Relaxed structures: Pm-3n Mo3Ge(100) on Immm Ti3B4(001)

2 cells of Mo3Ge(100) on 5 of Ti3B4(001), with [01-1] along [2-10]; the film is strained by +4.3% and −2.8% in the plane and −0.2% along its normal. The learned potential PET-MAD placed the film on the substrate, for up to three pairs of terminations. DFT then relaxed up to 6 Å on each side of the interface, with the rest of the substrate held and the rest of the film rigid, and the same atoms of each slab alone.

The interface (40 B, 10 Ge, 30 Mo and 30 Ti atoms), relaxed in r2SCAN+rVV10:
110
Lattice="-6.0667 3.254 0 -3.0333 -6.5081 0 0 0 38.4" pbc="T T F"
Ti -6.069 -4.878 7.046
Ti -3.035 -4.878 7.046
Ti -6.069 -1.624 7.046
Ti -3.035 -1.624 7.046
Ti -6.069 1.63 7.046
B -7.585 -3.253 7.703
B -4.552 -3.253 7.703
B -1.519 -3.253 7.703
B -4.552 0.001 7.703
B -1.519 0.001 7.703
B -6.069 -3.254 8.635
B -3.036 -3.254 8.635
B -6.069 0 8.635
B -3.036 0 8.635
B -0.002 0 8.635
Ti -4.552 -4.881 9.505
Ti -7.585 -1.627 9.505
Ti -4.552 -1.627 9.505
Ti -1.518 -1.627 9.505
Ti -4.552 1.627 9.505
B -6.068 -3.254 10.404
B -3.035 -3.254 10.404
B -6.068 0 10.404
B -3.035 0.001 10.404
B -0.001 0.001 10.404
B -7.585 -3.253 11.318
B -4.551 -3.253 11.318
B -1.518 -3.253 11.318
B -4.551 0.001 11.318
B -1.518 0.001 11.318
Ti -3.033 -4.881 12.034
Ti -6.067 -1.627 12.034
Ti -3.033 -1.627 12.034
Ti -6.067 1.627 12.034
Ti -3.033 1.627 12.034
Ti -7.583 -3.254 13.809
Ti -4.55 -3.254 13.809
Ti -1.517 -3.254 13.809
Ti -4.55 0 13.809
Ti -1.517 0 13.809
B -3.034 -4.882 14.545
B -6.066 -1.625 14.537
B -3.032 -1.627 14.541
B -6.064 1.626 14.548
B -3.035 1.627 14.542
B -4.558 -4.881 15.461
B -7.578 -1.627 15.455
B -4.551 -1.626 15.457
B -1.515 -1.625 15.461
B -4.547 1.626 15.47
Ti -3.032 -3.257 16.341
Ti -0.004 -0.001 16.344
Ti -6.065 -3.254 16.358
Ti -6.069 0.001 16.371
Ti -3.026 0 16.352
B -4.559 -4.886 17.235
B -7.58 -1.63 17.223
B -4.548 -1.626 17.221
B -1.516 -1.622 17.233
B -4.549 1.639 17.241
B -3.037 -4.89 18.056
B -6.061 -1.635 18.134
B -3.03 -1.621 18.06
B -6.079 1.634 18.128
B -6.067 -4.867 18.177
Ti -4.527 -3.273 18.88
Ti -1.571 -3.293 18.922
Ti -7.593 -3.243 18.895
Ti -4.53 0.019 18.903
Ti -1.509 0.037 18.943
Mo -5.855 -1.676 20.497
Mo -6.2 1.599 20.495
Mo -6.064 -4.776 20.673
Ge -3.028 -1.612 20.739
Mo -3.722 -4.26 21.52
Ge -7.831 -3.038 21.685
Mo -7.418 -0.283 21.925
Mo -4.749 0.31 22.014
Mo -0.996 -0.707 22.799
Mo -5.395 -2.468 22.88
Ge -4.74 -4.892 23.969
Mo -8.138 -2.032 24.145
Mo -4.325 2.079 24.11
Mo -2.847 -2.804 24.166
Mo -3.554 -0.447 24.241
Ge -6.224 0.014 24.198
Mo -5.459 -2.468 25.335
Mo -0.902 -0.772 25.301
Mo -3.563 -4.474 26.572
Ge -7.733 -3.25 26.572
Ge -3.183 -1.623 26.572
Mo -7.355 -0.396 26.572
Mo -5.08 0.407 26.572
Mo -2.805 1.231 26.572
Mo -5.457 -2.436 27.854
Mo -0.907 -0.809 27.854
Ge -4.698 -4.876 28.935
Ge -6.215 0.005 28.935
Mo -2.806 -2.834 28.978
Mo -8.111 -2.029 28.975
Mo -3.562 -0.402 28.975
Mo -4.323 2.047 28.978
Mo -5.458 -2.438 30.405
Mo -0.908 -0.811 30.405
Mo -3.518 -4.485 31.201
Mo -7.4 -0.392 31.199
Mo -5.035 0.396 31.201
Mo -2.85 1.236 31.199
Ge -7.737 -3.249 31.397
Ge -3.187 -1.622 31.397

The strained slab of Pm-3n Mo3Ge(100) alone (10 Ge and 30 Mo atoms), relaxed in r2SCAN+rVV10:
40
Lattice="-6.0667 3.254 0 -3.0333 -6.5081 0 0 0 24" pbc="T T F"
Mo -0.717 -1.494 6.518
Mo -5.545 -2.269 6.652
Ge -7.862 -3.155 7.513
Ge -3.169 -1.537 7.468
Mo -7.344 -0.46 7.717
Mo -2.875 1.365 7.754
Mo -3.648 -4.3 7.901
Mo -5.051 0.392 7.88
Mo -0.935 -0.782 8.816
Mo -5.505 -2.423 8.945
Mo -2.872 -2.779 10.137
Mo -8.145 -2.043 10.137
Mo -3.581 -0.418 10.148
Mo -4.355 2.119 10.141
Ge -4.75 -4.894 10.189
Ge -6.28 0.056 10.183
Mo -5.497 -2.408 11.415
Mo -0.941 -0.765 11.372
Mo -3.598 -4.441 12.597
Ge -7.768 -3.216 12.597
Ge -3.217 -1.589 12.597
Mo -7.39 -0.363 12.597
Mo -5.114 0.44 12.597
Mo -2.84 1.264 12.597
Mo -5.492 -2.402 13.879
Mo -0.942 -0.775 13.879
Ge -4.733 -4.843 14.96
Mo -2.841 -2.8 15.002
Mo -8.146 -1.995 15
Mo -3.596 -0.368 15
Ge -6.249 0.038 14.96
Mo -4.358 2.081 15.002
Mo -5.493 -2.404 16.429
Mo -0.943 -0.777 16.429
Mo -3.553 -4.451 17.226
Mo -7.435 -0.358 17.224
Mo -5.07 0.43 17.226
Mo -2.885 1.269 17.224
Ge -7.772 -3.215 17.422
Ge -3.222 -1.588 17.422

The interface (40 B, 10 Ge, 30 Mo and 30 Ti atoms), relaxed in r2SCAN+rVV10:
110
Lattice="-6.0667 3.254 0 -3.0333 -6.5081 0 0 0 38.4" pbc="T T F"
Ti -6.069 -4.878 6.842
Ti -3.035 -4.878 6.842
Ti -6.069 -1.624 6.842
Ti -3.035 -1.624 6.842
Ti -6.069 1.63 6.842
B -7.585 -3.253 7.499
B -4.552 -3.253 7.499
B -1.519 -3.253 7.499
B -4.552 0.001 7.499
B -1.519 0.001 7.499
B -6.069 -3.254 8.431
B -3.036 -3.254 8.431
B -6.069 0 8.431
B -3.036 0 8.431
B -0.002 0 8.431
Ti -4.552 -4.881 9.301
Ti -7.585 -1.627 9.301
Ti -4.552 -1.627 9.301
Ti -1.518 -1.627 9.301
Ti -4.552 1.627 9.301
B -6.068 -3.254 10.199
B -3.035 -3.254 10.199
B -6.068 0 10.199
B -3.035 0.001 10.199
B -0.001 0.001 10.199
B -7.585 -3.253 11.114
B -4.551 -3.253 11.114
B -1.518 -3.253 11.114
B -4.551 0.001 11.114
B -1.518 0.001 11.114
Ti -3.033 -4.881 11.83
Ti -6.067 -1.627 11.83
Ti -3.033 -1.627 11.83
Ti -6.067 1.627 11.83
Ti -3.033 1.627 11.83
Ti -7.583 -3.254 13.605
Ti -4.55 -3.254 13.605
Ti -1.517 -3.254 13.605
Ti -4.55 0 13.605
Ti -1.517 0 13.605
B -3.034 -4.881 14.331
B -6.064 -1.618 14.33
B -3.038 -1.622 14.342
B -6.063 1.622 14.342
B -3.036 1.618 14.33
B -4.561 -4.888 15.242
B -7.573 -1.62 15.242
B -4.562 -1.61 15.265
B -1.517 -1.627 15.252
B -4.539 1.61 15.266
Ti -6.067 -3.254 16.147
Ti -3.04 -3.244 16.123
Ti -6.062 3.243 16.125
Ti -6.068 0.004 16.165
Ti -3.032 -0.005 16.165
B -4.561 -4.894 16.998
B -7.573 -1.614 16.997
B -1.517 -1.629 17.032
B -4.567 -1.591 17.059
B -4.535 1.591 17.062
B -3.034 -4.881 17.796
B -3.043 -1.6 17.861
B -6.06 1.595 17.866
B -6.078 -1.612 17.997
B -3.022 1.614 17.997
Ti -4.55 -3.288 18.585
Ti -7.581 -3.217 18.582
Ti -1.657 -3.281 18.673
Ti -1.379 0.022 18.674
Ti -4.545 -0.004 18.878
Mo -5.799 -4.541 20.605
Mo -6.325 -1.925 20.592
Ge -3.733 -2.381 20.821
Ge -5.347 2.462 20.845
Mo -1.976 -0.453 21.027
Mo -7.094 0.522 21.009
Mo -3.026 -4.84 21.513
Mo -4.544 0.029 21.816
Mo -7.213 -3.611 23.182
Mo -4.905 -2.839 23.169
Mo -2.633 -2.059 23.247
Ge -6.816 -0.886 23.178
Ge -2.272 0.946 23.188
Mo -6.452 2.112 23.25
Mo -3.026 -4.851 24.263
Mo -4.543 0.023 24.333
Mo -5.678 -4.444 25.608
Ge -3.785 -2.412 25.609
Mo -6.442 -2.005 25.608
Mo -1.892 -0.378 25.608
Mo -7.194 0.437 25.608
Ge -5.301 2.469 25.609
Mo -3.023 -4.854 26.798
Mo -4.54 0.027 26.798
Ge -6.814 -0.785 28.008
Ge -2.264 0.842 28.008
Mo -7.217 -3.651 28.093
Mo -4.903 -2.804 28.095
Mo -2.667 -2.023 28.093
Mo -6.42 2.077 28.095
Mo -3.023 -4.854 29.266
Mo -4.54 0.027 29.266
Mo -5.662 -4.427 30.386
Mo -6.452 -2.026 30.385
Mo -1.902 -0.399 30.385
Mo -7.179 0.454 30.386
Ge -3.784 -2.411 30.854
Ge -5.301 2.47 30.854
Mo -3.026 -4.854 31.553
Mo -4.542 0.028 31.553

The strained slab of Pm-3n Mo3Ge(100) alone (10 Ge and 30 Mo atoms), relaxed in r2SCAN+rVV10:
40
Lattice="-6.0667 3.254 0 -3.0333 -6.5081 0 0 0 24" pbc="T T F"
Ge -3.819 -2.407 6.466
Ge -5.336 2.474 6.466
Mo -5.673 -4.401 6.779
Mo -6.514 -2.037 6.778
Mo -1.964 -0.41 6.778
Mo -7.19 0.48 6.779
Mo -3.061 -4.847 7.581
Mo -4.577 0.034 7.581
Mo -7.237 -3.65 9.023
Mo -4.952 -2.79 9.021
Mo -2.688 -2.023 9.023
Mo -6.468 2.091 9.021
Ge -6.853 -0.779 9.058
Ge -2.303 0.848 9.058
Mo -3.061 -4.846 10.161
Mo -4.578 0.035 10.161
Mo -5.713 -4.439 11.445
Ge -3.82 -2.407 11.446
Mo -6.478 -1.999 11.446
Mo -1.928 -0.372 11.446
Mo -7.229 0.442 11.445
Ge -5.337 2.474 11.446
Mo -3.059 -4.848 12.635
Mo -4.575 0.033 12.635
Ge -6.849 -0.779 13.845
Ge -2.299 0.848 13.845
Mo -7.252 -3.645 13.93
Mo -4.938 -2.799 13.932
Mo -2.702 -2.018 13.93
Mo -6.455 2.082 13.932
Mo -3.058 -4.848 15.103
Mo -4.575 0.032 15.103
Mo -5.698 -4.422 16.223
Mo -6.488 -2.02 16.222
Mo -1.938 -0.393 16.222
Mo -7.214 0.459 16.223
Ge -3.82 -2.406 16.691
Ge -5.337 2.476 16.691
Mo -3.061 -4.848 17.39
Mo -4.578 0.033 17.39
